Relaxed structures from a DFT study of SiH2N(C(CH3)(NCH3))(CH3) adsorbed on Ni-terminated δ-Ni2Si(100) (axes b < a < c)

They can include metastable forms and reference structures, such as a clean host or a free molecule. Learned potentials proposed many of the starting structures, and made any amorphous part.

A slab (C4H11N2Ni48Si25), relaxed in rev-vdW-DF2 with the first 32 atoms held:
90
Lattice="10.2355 0 0 -0.551 10.2207 0 0 0 25" pbc="T T F"
Ni 0.311 1.679 6
Ni 7.85 4.234 6
Ni 5.154 6.789 6
Ni 2.457 9.344 6
Ni 4.737 0.949 6.646
Ni 2.041 3.504 6.646
Ni 9.58 6.059 6.646
Ni 6.883 8.614 6.646
Si 9.008 0.055 6.872
Si 6.311 2.61 6.872
Si 3.615 5.165 6.872
Si 0.918 7.72 6.872
Si 2.542 1.332 7.232
Si -0.155 3.887 7.232
Si 7.384 6.443 7.232
Si 4.687 8.998 7.232
Ni 8.507 2.226 7.459
Ni 5.81 4.782 7.459
Ni 3.114 7.337 7.459
Ni 0.417 9.892 7.459
Ni 6.777 0.401 8.104
Ni 4.081 2.956 8.104
Ni 1.384 5.511 8.104
Ni 8.923 8.067 8.104
Ni 0.762 2.154 8.508
Ni 8.3 4.709 8.508
Ni 5.604 7.264 8.508
Ni 2.907 9.819 8.508
Ni 9.268 0.329 9.154
Ni 6.571 2.884 9.154
Ni 3.874 5.439 9.154
Ni 1.178 7.994 9.154
Si 4.999 1.223 9.344
Si 2.302 3.771 9.325
Si 9.825 6.342 9.359
Si 7.144 8.883 9.377
Si 8.73 2.461 9.791
Si 6.038 5.024 9.775
Si 3.356 7.573 9.781
Si 0.643 10.137 9.778
Ni 2.775 1.578 9.926
Ni 0.076 4.148 9.908
Ni 4.932 9.248 9.923
Ni 7.611 6.687 9.973
Ni 7.21 0.833 10.544
Ni 4.492 3.389 10.515
Ni 1.804 5.943 10.558
Ni 9.322 8.532 10.569
Ni 0.345 1.715 11.034
Ni 7.873 4.247 11.033
Ni 2.509 9.399 11.023
Ni 5.225 6.838 11.059
Ni 4.726 0.944 11.572
Ni 2.031 3.492 11.558
Ni 9.45 5.999 11.629
Ni 6.897 8.596 11.644
Si 0.902 7.7 11.938
Si -0.145 3.817 12.188
Ni 5.778 4.724 12.163
Si 3.561 5.098 12.204
Ni 3.103 7.319 12.204
Si 4.679 9.005 12.233
Ni 0.409 9.893 12.23
Si 8.946 0.004 12.345
Si 2.537 1.332 12.26
Ni 8.482 2.196 12.254
Si 6.253 2.529 12.302
Si 7.273 6.491 12.454
Ni 6.732 0.377 12.925
Ni 4.05 2.928 12.893
Ni 1.355 5.48 12.949
Ni 8.989 8.062 12.977
Si 9.73 6.174 13.9
N 6.791 6.118 14.315
H 5.469 7.733 14.372
H 1.007 5.923 14.503
H 9.396 7.663 14.533
H 4.67 6.175 14.672
N 8.756 5.055 14.933
C 5.586 6.756 14.861
C 7.434 5.252 15.102
H 8.982 2.978 15.323
H 0.242 3.932 15.345
C 9.418 3.942 15.628
H 5.706 6.936 15.939
H 6.882 3.391 15.973
H 5.631 4.639 16.109
C 6.709 4.464 16.152
H 9.345 4.056 16.721
H 7.077 4.694 17.165

A slab (C4H11N2Ni48Si25), relaxed in rev-vdW-DF2 with the first 32 atoms held:
90
Lattice="10.2355 0 0 -0.551 10.2207 0 0 0 25" pbc="T T F"
Ni 0.311 1.679 6
Ni 7.85 4.234 6
Ni 5.154 6.789 6
Ni 2.457 9.344 6
Ni 4.737 0.949 6.646
Ni 2.041 3.504 6.646
Ni 9.58 6.059 6.646
Ni 6.883 8.614 6.646
Si 9.008 0.055 6.872
Si 6.311 2.61 6.872
Si 3.615 5.165 6.872
Si 0.918 7.72 6.872
Si 2.542 1.332 7.232
Si -0.155 3.887 7.232
Si 7.384 6.443 7.232
Si 4.687 8.998 7.232
Ni 8.507 2.226 7.459
Ni 5.81 4.782 7.459
Ni 3.114 7.337 7.459
Ni 0.417 9.892 7.459
Ni 6.777 0.401 8.104
Ni 4.081 2.956 8.104
Ni 1.384 5.511 8.104
Ni 8.923 8.067 8.104
Ni 0.762 2.154 8.508
Ni 8.3 4.709 8.508
Ni 5.604 7.264 8.508
Ni 2.907 9.819 8.508
Ni 9.268 0.329 9.154
Ni 6.571 2.884 9.154
Ni 3.874 5.439 9.154
Ni 1.178 7.994 9.154
Si 2.303 3.779 9.344
Si 9.841 6.326 9.325
Si 4.998 1.217 9.377
Si 7.128 8.897 9.359
Si 8.732 2.472 9.778
Si 6.033 5.016 9.791
Si 3.341 7.579 9.776
Si 0.659 10.128 9.781
Ni 2.786 1.583 9.923
Ni 0.079 4.134 9.926
Ni 7.614 6.703 9.907
Ni 4.915 9.242 9.973
Ni 4.514 3.388 10.544
Ni 1.796 5.945 10.516
Ni 7.177 0.867 10.569
Ni 9.343 8.498 10.558
Ni 0.363 1.734 11.023
Ni 7.883 4.27 11.035
Ni 5.175 6.801 11.033
Ni 2.528 9.393 11.059
Ni 4.751 0.931 11.644
Ni 2.029 3.499 11.572
Ni 9.57 6.048 11.559
Ni 6.753 8.554 11.628
Si 8.991 0.034 11.938
Si 2.533 1.34 12.232
Ni 8.499 2.228 12.23
Si 7.393 6.372 12.188
Ni 3.081 7.279 12.163
Si 0.863 7.653 12.205
Ni 0.407 9.874 12.204
Si 6.249 2.558 12.347
Si -0.16 3.887 12.26
Ni 5.785 4.751 12.255
Si 3.555 5.085 12.304
Si 4.577 9.046 12.453
Ni 4.035 2.933 12.925
Ni 1.353 5.484 12.893
Ni 8.893 8.035 12.949
Ni 6.843 0.396 12.977
Si 7.033 8.729 13.9
N 4.093 8.671 14.313
H 3.313 0.057 14.36
H 8.545 8.478 14.503
H 6.697 10.216 14.533
H 1.974 8.719 14.686
N 6.058 7.607 14.93
C 2.888 9.308 14.861
C 4.736 7.803 15.099
H 6.274 5.532 15.342
H 7.777 6.475 15.331
C 6.722 6.497 15.628
H 3.016 9.502 15.935
H 4.195 5.945 15.986
H 2.934 7.186 16.104
C 4.013 7.018 16.153
H 6.665 6.625 16.721
H 4.376 7.262 17.164

A slab (C4H11N2Ni48Si25), relaxed in rev-vdW-DF2 with the first 32 atoms held:
90
Lattice="10.2355 0 0 -0.551 10.2207 0 0 0 25" pbc="T T F"
Ni 0.311 1.679 6
Ni 7.85 4.234 6
Ni 5.154 6.789 6
Ni 2.457 9.344 6
Ni 4.737 0.949 6.646
Ni 2.041 3.504 6.646
Ni 9.58 6.059 6.646
Ni 6.883 8.614 6.646
Si 9.008 0.055 6.872
Si 6.311 2.61 6.872
Si 3.615 5.165 6.872
Si 0.918 7.72 6.872
Si 2.542 1.332 7.232
Si -0.155 3.887 7.232
Si 7.384 6.443 7.232
Si 4.687 8.998 7.232
Ni 8.507 2.226 7.459
Ni 5.81 4.782 7.459
Ni 3.114 7.337 7.459
Ni 0.417 9.892 7.459
Ni 6.777 0.401 8.104
Ni 4.081 2.956 8.104
Ni 1.384 5.511 8.104
Ni 8.923 8.067 8.104
Ni 0.762 2.154 8.508
Ni 8.3 4.709 8.508
Ni 5.604 7.264 8.508
Ni 2.907 9.819 8.508
Ni 9.268 0.329 9.154
Ni 6.571 2.884 9.154
Ni 3.874 5.439 9.154
Ni 1.178 7.994 9.154
Si 2.283 3.762 9.243
Si 5.011 1.216 9.35
Si 9.829 6.346 9.362
Si 7.143 8.892 9.368
Si 6.071 5.047 9.688
Si 8.716 2.478 9.813
Si 3.341 7.588 9.783
Si 0.651 10.134 9.798
Ni 2.801 1.588 9.905
Ni 0.063 4.135 9.901
Ni 7.623 6.698 9.95
Ni 4.919 9.244 9.95
Ni 7.209 0.824 10.537
Ni 9.338 8.514 10.533
Ni 1.733 5.999 10.562
Ni 4.672 3.404 10.657
Ni 5.224 6.763 11.039
Ni 0.339 1.712 11.061
Ni 7.697 4.277 11.127
Ni 2.498 9.371 11.065
Ni 2.034 3.475 11.445
Ni 4.713 0.963 11.588
Ni 9.549 5.987 11.604
Ni 6.843 8.607 11.604
Si 3.627 5.157 11.681
Si 2.505 1.3 12.222
Ni 8.465 2.203 12.225
Si -0.158 3.843 12.219
Ni 0.379 9.838 12.229
Si 6.225 2.619 12.306
Si 7.331 6.421 12.251
Ni 3.114 7.298 12.259
Si 0.851 7.613 12.3
Si 4.66 9.003 12.288
Si 8.377 10.206 12.319
Ni 5.666 4.869 12.839
Ni 6.719 0.408 12.91
Ni 8.878 8.009 12.885
Ni 3.953 2.912 13.012
Ni 1.429 5.405 12.961
Si 3.326 4.82 14.028
H 7.911 3.97 14.392
H 3.502 3.212 14.529
H 1.701 4.97 14.478
N 6.158 5.058 14.75
C 7.523 4.687 15.128
H 8.196 5.563 15.115
N 4.035 5.746 15.371
C 5.37 5.599 15.648
H 2.216 6.722 15.708
H 7.561 4.205 16.116
H 3.639 7.694 16.12
C 3.218 6.677 16.153
C 5.85 6.089 16.986
H 6.924 5.941 17.118
H 5.645 7.166 17.076
H 3.118 6.359 17.203
H 5.315 5.587 17.805

A slab (C4H11N2Ni48Si25), relaxed in rev-vdW-DF2 with the first 32 atoms held:
90
Lattice="10.2355 0 0 -0.551 10.2207 0 0 0 25" pbc="T T F"
Ni 0.311 1.679 6
Ni 7.85 4.234 6
Ni 5.154 6.789 6
Ni 2.457 9.344 6
Ni 4.737 0.949 6.646
Ni 2.041 3.504 6.646
Ni 9.58 6.059 6.646
Ni 6.883 8.614 6.646
Si 9.008 0.055 6.872
Si 6.311 2.61 6.872
Si 3.615 5.165 6.872
Si 0.918 7.72 6.872
Si 2.542 1.332 7.232
Si -0.155 3.887 7.232
Si 7.384 6.443 7.232
Si 4.687 8.998 7.232
Ni 8.507 2.226 7.459
Ni 5.81 4.782 7.459
Ni 3.114 7.337 7.459
Ni 0.417 9.892 7.459
Ni 6.777 0.401 8.104
Ni 4.081 2.956 8.104
Ni 1.384 5.511 8.104
Ni 8.923 8.067 8.104
Ni 0.762 2.154 8.508
Ni 8.3 4.709 8.508
Ni 5.604 7.264 8.508
Ni 2.907 9.819 8.508
Ni 9.268 0.329 9.154
Ni 6.571 2.884 9.154
Ni 3.874 5.439 9.154
Ni 1.178 7.994 9.154
Si 2.308 3.773 9.327
Si 9.837 6.334 9.318
Si 7.138 8.896 9.346
Si 5.001 1.225 9.363
Si 3.363 7.602 9.703
Si 8.738 2.47 9.788
Si 6.023 5.031 9.804
Si 0.647 10.131 9.785
Ni 2.776 1.576 9.934
Ni 0.097 4.157 9.916
Ni 7.614 6.686 9.917
Ni 4.927 9.246 9.938
Ni 7.196 0.846 10.533
Ni 4.512 3.385 10.534
Ni 1.919 6 10.628
Ni 9.298 8.52 10.564
Ni 0.347 1.717 11.036
Ni 7.868 4.252 11.044
Ni 2.506 9.297 11.049
Ni 5.006 6.814 11.125
Ni 4.691 0.909 11.588
Ni 2.031 3.504 11.555
Ni 9.546 6.005 11.563
Ni 6.862 8.559 11.58
Si 0.914 7.695 11.924
Ni 8.463 2.176 12.235
Si -0.167 3.803 12.205
Ni 5.775 4.732 12.241
Si 7.301 6.417 12.206
Si 4.657 8.946 12.24
Ni 0.386 9.874 12.206
Si 2.509 1.323 12.266
Si 6.226 2.518 12.314
Si 3.55 5.129 12.262
Si 8.374 10.185 12.288
Ni 3.045 7.353 12.75
Ni 6.723 0.338 12.883
Ni 4.025 2.925 12.896
Ni 1.318 5.449 12.96
Ni 8.939 7.984 12.968
Si 9.624 6.154 14.003
H 9.254 7.733 14.521
H 2.862 9.828 14.641
N 2.594 7.743 14.659
H 8.79 5.253 14.858
N 1.059 5.969 14.868
H 4.3 8.881 15.059
C 3.214 8.951 15.209
H 0.606 3.97 15.359
C 1.702 7.131 15.371
H 2.233 4.501 15.848
C 1.177 4.805 15.782
H 3.011 9.108 16.276
C 1.231 7.611 16.724
H 0.936 8.668 16.664
H 0.79 5.022 16.791
H 0.357 7.037 17.051
H 2.012 7.522 17.494

A slab (C4H11N2Ni48Si25), relaxed in rev-vdW-DF2 with the first 32 atoms held:
90
Lattice="10.2355 0 0 -0.551 10.2207 0 0 0 25" pbc="T T F"
Ni 0.311 1.679 6
Ni 7.85 4.234 6
Ni 5.154 6.789 6
Ni 2.457 9.344 6
Ni 4.737 0.949 6.646
Ni 2.041 3.504 6.646
Ni 9.58 6.059 6.646
Ni 6.883 8.614 6.646
Si 9.008 0.055 6.872
Si 6.311 2.61 6.872
Si 3.615 5.165 6.872
Si 0.918 7.72 6.872
Si 2.542 1.332 7.232
Si -0.155 3.887 7.232
Si 7.384 6.443 7.232
Si 4.687 8.998 7.232
Ni 8.507 2.226 7.459
Ni 5.81 4.782 7.459
Ni 3.114 7.337 7.459
Ni 0.417 9.892 7.459
Ni 6.777 0.401 8.104
Ni 4.081 2.956 8.104
Ni 1.384 5.511 8.104
Ni 8.923 8.067 8.104
Ni 0.762 2.154 8.508
Ni 8.3 4.709 8.508
Ni 5.604 7.264 8.508
Ni 2.907 9.819 8.508
Ni 9.268 0.329 9.154
Ni 6.571 2.884 9.154
Ni 3.874 5.439 9.154
Ni 1.178 7.994 9.154
Si 9.834 6.324 9.27
Si 7.133 8.896 9.341
Si 4.992 1.227 9.366
Si 2.309 3.764 9.362
Si 8.734 2.469 9.798
Si 6.036 5.023 9.789
Si 3.355 7.572 9.776
Si 0.653 10.147 9.755
Ni 0.08 4.126 9.912
Ni 7.625 6.703 9.897
Ni 4.922 9.252 9.943
Ni 2.777 1.578 9.965
Ni 7.185 0.861 10.535
Ni 4.505 3.398 10.539
Ni 1.829 5.888 10.569
Ni 9.338 8.561 10.577
Ni 5.242 6.85 11.025
Ni 2.475 9.389 11.023
Ni 0.346 1.653 11.066
Ni 7.866 4.286 11.063
Ni 9.553 6.055 11.479
Ni 4.717 0.924 11.602
Ni 1.976 3.482 11.605
Ni 6.905 8.597 11.584
Si 0.907 7.679 11.922
Si 8.96 0.001 12.219
Ni 8.479 2.218 12.224
Si -0.189 3.915 12.228
Ni 5.75 4.778 12.242
Si 7.381 6.422 12.229
Ni 3.147 7.31 12.165
Si 2.514 1.308 12.313
Si 6.238 2.559 12.303
Si 3.493 5.076 12.288
Si 4.703 8.991 12.277
Ni 0.416 9.842 12.391
Ni 6.766 0.377 12.898
Ni 4.034 2.92 12.896
Ni 1.289 5.628 12.98
Ni 8.945 7.987 12.982
Si 0.201 8.881 14.427
H 9.213 7.773 14.579
N 1.331 5.779 14.915
H 0.468 3.882 15.099
N 1.628 8.094 15.21
H 2.337 10.074 15.195
H 2.212 3.895 15.409
H 3.601 8.866 15.427
H -0.138 9.861 15.514
C 1.276 4.462 15.564
C 1.833 6.794 15.59
C 2.564 9.122 15.697
H 1.063 4.534 16.641
H 3.705 6.991 16.603
C 2.701 6.589 16.808
H 2.492 9.281 16.785
H 2.819 5.533 17.058
H 2.309 7.127 17.684
